Relaxed crystal structures

HfZr2Ti (P-6m2), relaxed in r2SCAN:
{"group": "P-6m2", "cell": {"a": 3.17, "c": 9.986}, "sites": [["Ti", "1a", 0, 0, 0], ["Hf", "1b", 0, 0, 0.5], ["Zr", "2h", "1/3", "2/3", 0.2406]]}

HfTi2N2 (Cmmm), relaxed in r2SCAN:
{"group": "Cmmm", "cell": {"a": 5.121, "b": 8.006, "c": 2.993}, "sites": [["Hf", "2a", 0, 0, 0], ["Ti", "4j", 0, 0.328, 0.5], ["N", "4e", 0.25, 0.25, 0]]}

Hf2Ti3Ta (P-6m2), relaxed in r2SCAN:
{"group": "P-6m2", "cell": {"a": 4.738, "c": 5.91}, "sites": [["Hf", "2g", 0, 0, 0.249], ["Ti", "1c", "1/3", "2/3", 0], ["Ti", "1e", "2/3", "1/3", 0], ["Ti", "1d", "1/3", "2/3", 0.5], ["Ta", "1f", "2/3", "1/3", 0.5]]}

HfTi4Ta (P6/mmm), relaxed in r2SCAN:
{"group": "P6/mmm", "cell": {"a": 4.656, "c": 5.788}, "sites": [["Hf", "1a", 0, 0, 0], ["Ta", "1b", 0, 0, 0.5], ["Ti", "4h", "1/3", "2/3", 0.2629]]}

Hf2TiN (Amm2), relaxed in r2SCAN:
{"group": "Amm2", "cell": {"a": 3.122, "b": 4.68, "c": 8.808}, "sites": [["Hf", "2a", 0, 0, 0], ["Hf", "2b", 0.5, 0, 0.6707], ["Ti", "2b", 0.5, 0, 0.348], ["N", "2a", 0, 0, 0.5005]]}

HfTi2C (Cmmm), relaxed in PBEsol:
{"group": "Cmmm", "cell": {"a": 4.578, "b": 8.666, "c": 3.062}, "sites": [["Hf", "2a", 0, 0, 0], ["Ti", "4j", 0, 0.3377, 0.5], ["C", "2b", 0.5, 0, 0]]}

HfTi2O (Cmmm), relaxed in PBEsol:
{"group": "Cmmm", "cell": {"a": 4.577, "b": 8.285, "c": 2.988}, "sites": [["Hf", "2a", 0, 0, 0], ["Ti", "4j", 0, 0.3277, 0.5], ["O", "2b", 0.5, 0, 0]]}

Hf2Ti4CN (Immm), relaxed in r2SCAN:
{"group": "Immm", "cell": {"a": 4.616, "b": 8.587, "c": 6.135}, "sites": [["Hf", "2a", 0, 0, 0], ["Hf", "2c", 0.5, 0.5, 0], ["N", "2b", 0, 0.5, 0.5], ["C", "2d", 0.5, 0, 0.5], ["Ti", "8l", 0, 0.3385, 0.2517]]}
